Relaxed structures: Sn(100) on La2SiO5(−101) (X1 oxyorthosilicate structure)

The metal film is strained to fit the substrate, and the learned potential PET-MAD placed it. DFT then relaxed the substrate's upper half and the film's two nearest planes, with the rest of the film rigid.

The strained film alone (64 Sn atoms), relaxed in r2SCAN+rVV10:
64
Lattice="-9.7047 7.4629 0 -9.7047 -7.4629 0 0 0 34.0677" pbc="T T F"
Sn -9.606 -4.95 19.722
Sn -3.537 -2.142 19.711
Sn -14.459 -1.214 19.72
Sn -8.384 1.59 19.72
Sn -12.017 -3.066 19.792
Sn -7.725 -2.671 19.81
Sn -10.14 -0.792 19.802
Sn -5.965 -0.281 19.78
Sn -1.651 0.129 19.795
Sn -16.879 0.642 19.752
Sn -12.574 1.071 19.822
Sn -4.069 2.007 19.818
Sn -14.999 2.938 19.8
Sn -10.81 3.451 19.781
Sn -6.493 3.87 19.819
Sn -8.932 5.729 19.806
Sn -4.318 -1.529 22.548
Sn -10.396 -4.326 22.559
Sn -6.516 -3.57 22.566
Sn -12.819 -2.447 22.628
Sn -8.954 -1.708 22.556
Sn -15.25 -0.588 22.556
Sn -11.367 0.17 22.582
Sn -6.747 0.332 22.622
Sn -2.869 1.083 22.576
Sn -17.674 1.279 22.588
Sn -13.802 2.027 22.564
Sn -9.167 2.205 22.564
Sn -5.298 2.954 22.558
Sn -11.6 4.068 22.617
Sn -7.722 4.821 22.59
Sn -10.147 6.682 22.553
Sn -9.729 -4.832 25.538
Sn -12.156 -2.966 25.538
Sn -7.303 -2.966 25.538
Sn -3.664 -2.033 25.538
Sn -14.582 -1.101 25.538
Sn -9.729 -1.101 25.538
Sn -6.09 -0.168 25.538
Sn -1.238 -0.168 25.538
Sn -17.008 0.765 25.538
Sn -12.156 0.765 25.538
Sn -8.516 1.698 25.538
Sn -3.664 1.698 25.538
Sn -14.582 2.631 25.538
Sn -10.943 3.564 25.538
Sn -6.09 3.564 25.538
Sn -8.516 5.429 25.538
Sn -10.336 -4.366 28.471
Sn -6.697 -3.433 28.471
Sn -12.762 -2.5 28.471
Sn -9.123 -1.567 28.471
Sn -4.27 -1.567 28.471
Sn -15.188 -0.634 28.471
Sn -11.549 0.299 28.471
Sn -6.697 0.299 28.471
Sn -17.614 1.232 28.471
Sn -3.057 1.232 28.471
Sn -13.975 2.165 28.471
Sn -9.123 2.164 28.471
Sn -5.484 3.097 28.471
Sn -11.549 4.03 28.471
Sn -7.91 4.963 28.471
Sn -10.336 6.829 28.471

The substrate's slab alone (32 La, 80 O and 16 Si atoms), relaxed in r2SCAN+rVV10:
128
Lattice="-9.7047 7.4629 0 -9.7047 -7.4629 0 0 0 34.0677" pbc="T T F"
O -10.854 0.616 5.5
O -1.15 0.617 5.5
O -14.303 -3.569 5.761
O -14.304 3.894 5.761
O -7.136 -4.725 5.928
O -7.136 2.738 5.928
O -12.169 -1.864 6.047
O -2.465 -1.864 6.047
O -16.858 -0.92 6.165
O -7.154 -0.92 6.165
La -8.573 -6.558 6.425
La -12.216 -4.778 6.361
La -8.573 0.905 6.425
La -12.216 2.685 6.361
Si -11.403 -0.537 6.542
Si -1.699 -0.537 6.542
Si -15.403 3.066 6.633
Si -5.698 3.067 6.633
La -14.547 -1.312 6.825
La -4.842 -1.312 6.825
La -8.412 -2.763 6.858
La -8.412 4.7 6.858
O -9.968 -4.585 7.126
O -9.968 2.878 7.126
O -14.626 1.775 7.206
O -4.922 1.775 7.206
O -10.046 -0.945 7.402
O -10.046 6.517 7.402
O -12.476 0.322 7.454
O -2.771 0.322 7.454
O -6.142 -3.252 7.765
O -6.142 4.211 7.765
O -12.368 -4.26 8.635
O -12.368 3.203 8.635
O -8.469 -6.477 8.927
O -15.762 -0.319 8.937
O -6.057 -0.319 8.937
O -8.469 0.986 8.927
O -13.64 -1.86 9.116
O -3.936 -1.86 9.116
O -8.627 -2.799 9.195
O -8.627 4.664 9.195
La -13.679 1.092 9.443
La -3.975 1.091 9.443
La -10.063 -4.665 9.576
La -10.063 2.798 9.576
Si -12.899 -3.145 9.734
Si -12.899 4.317 9.734
Si -16.83 0.577 9.789
Si -7.126 0.577 9.789
La -9.979 -0.925 9.946
La -9.979 6.537 9.946
La -16.055 -2.574 10.086
La -6.351 -2.574 10.086
O -11.371 0.945 10.34
O -1.666 0.945 10.34
O -16.083 1.868 10.385
O -6.379 1.868 10.385
O -13.946 -4.008 10.637
O -11.535 -2.76 10.556
O -13.946 3.455 10.637
O -11.535 4.703 10.556
O -17.392 -0.508 10.896
O -7.688 -0.508 10.896
O -13.794 0.476 11.825
O -4.089 0.476 11.825
O -7.572 -3.466 12.092
O -7.572 3.997 12.092
O -9.983 -4.706 12.171
O -9.983 2.757 12.171
O -15.14 -1.877 12.337
O -5.435 -1.877 12.337
O -10.145 -0.953 12.378
O -10.145 6.51 12.378
La -15.164 2.565 12.633
La -5.459 2.565 12.633
La -11.531 0.919 12.777
La -1.827 0.919 12.777
Si -14.383 -0.591 12.933
Si -4.678 -0.591 12.933
Si -8.62 -4.325 12.997
Si -8.62 3.138 12.997
La -11.453 -2.803 13.148
La -11.453 4.66 13.148
La -17.542 -1.097 13.277
La -7.837 -1.097 13.277
O -12.889 -4.671 13.524
O -12.889 2.792 13.524
O -7.882 -5.614 13.611
O -7.882 1.849 13.611
O -13.049 -1.005 13.808
O -3.344 -1.005 13.808
O -15.453 0.315 13.773
O -5.749 0.316 13.773
O -9.149 -3.211 14.097
O -9.149 4.252 14.097
O -5.667 -4.219 14.95
O -5.667 3.244 14.95
O -18.752 -0.341 15.27
O -9.047 -0.341 15.27
O -11.472 0.939 15.321
O -1.767 0.939 15.321
O -16.592 -1.782 15.511
O -6.887 -1.782 15.511
O -11.543 -2.887 15.602
O -11.543 4.575 15.602
La -13.104 -4.707 15.861
La -16.675 1.304 15.894
La -6.971 1.304 15.894
La -13.104 2.756 15.861
Si -6.112 -3.075 16.082
Si -6.112 4.388 16.082
Si -10.115 -6.938 16.181
Si -10.115 0.525 16.181
La -12.947 -0.91 16.301
La -3.242 -0.91 16.301
La -9.305 -2.694 16.373
La -9.305 4.769 16.373
O -14.366 0.915 16.554
O -4.661 0.915 16.554
O -9.342 -5.615 16.677
O -9.342 1.847 16.677
O -14.38 -2.748 16.789
O -4.676 -2.748 16.789
O -7.208 -3.906 16.953
O -7.208 3.557 16.953
O -10.67 -0.621 17.226
O -0.965 -0.621 17.226

The strained film alone (64 Sn atoms), relaxed in r2SCAN+rVV10:
64
Lattice="-9.7047 7.4629 0 -9.7047 -7.4629 0 0 0 34.0677" pbc="T T F"
Sn -9.125 -4.473 19.381
Sn -11.551 -2.607 19.381
Sn -7.291 -2.154 19.391
Sn -3.059 -1.674 19.381
Sn -13.977 -0.742 19.381
Sn -9.717 -0.288 19.391
Sn -5.486 0.191 19.381
Sn -1.225 0.645 19.391
Sn -16.403 1.124 19.381
Sn -12.143 1.578 19.391
Sn -7.912 2.057 19.381
Sn -3.652 2.511 19.391
Sn -14.569 3.444 19.391
Sn -10.338 3.923 19.381
Sn -6.078 4.377 19.391
Sn -8.504 6.242 19.391
Sn -7.718 -5.552 22.163
Sn -10.145 -3.686 22.163
Sn -6.222 -2.969 22.162
Sn -12.571 -1.821 22.163
Sn -8.649 -1.103 22.162
Sn -4.079 -0.888 22.163
Sn -14.997 0.045 22.163
Sn -11.075 0.763 22.162
Sn -6.505 0.978 22.163
Sn -2.583 1.696 22.162
Sn -13.501 2.628 22.162
Sn -8.931 2.844 22.163
Sn -5.009 3.561 22.162
Sn -11.358 4.709 22.163
Sn -7.435 5.427 22.162
Sn -9.862 7.293 22.162
Sn -9.406 -4.256 25.152
Sn -11.832 -2.391 25.152
Sn -6.98 -2.391 25.152
Sn -3.341 -1.458 25.152
Sn -14.259 -0.525 25.152
Sn -9.406 -0.525 25.152
Sn -5.767 0.408 25.152
Sn -0.915 0.408 25.152
Sn -16.685 1.341 25.152
Sn -11.833 1.341 25.152
Sn -8.193 2.274 25.152
Sn -3.341 2.274 25.152
Sn -14.259 3.207 25.152
Sn -10.619 4.139 25.152
Sn -5.767 4.139 25.152
Sn -8.193 6.005 25.152
Sn -7.587 -5.656 28.085
Sn -10.013 -3.79 28.085
Sn -6.374 -2.857 28.085
Sn -12.439 -1.924 28.085
Sn -8.8 -0.991 28.085
Sn -3.947 -0.991 28.085
Sn -14.865 -0.058 28.085
Sn -0.308 -0.058 28.085
Sn -11.226 0.875 28.085
Sn -6.374 0.874 28.085
Sn -2.734 1.807 28.085
Sn -13.652 2.74 28.085
Sn -8.8 2.74 28.085
Sn -5.16 3.673 28.085
Sn -11.226 4.606 28.085
Sn -7.587 5.539 28.085
